Relaxed surfaces of ZrGeSb (P4/nmm)

Miller indices refer to the conventional cell with roughly a = 3.8 Å, c = 8.6 Å. A slab's termination, or an adsorbate's site, needn't be the most stable one. Unless it was free, the lattice is the bulk crystal's, which may come from another functional.

A (001) slab (4 Ge, 4 Sb and 4 Zr atoms), relaxed in PBEsol:
12
Lattice="3.7898 0 0 0 3.7898 0 0 0 30.2798" pbc="T T F"
Sb 2.842 2.842 7.638
Zr 0.947 0.947 8.667
Ge 2.842 0.947 10.853
Ge 0.947 2.842 10.853
Zr 2.842 2.842 12.975
Sb 0.947 0.947 14.184
Sb 2.842 2.842 16.096
Zr 0.947 0.947 17.304
Ge 2.842 0.947 19.427
Ge 0.947 2.842 19.427
Zr 2.842 2.842 21.613
Sb 0.947 0.947 22.642
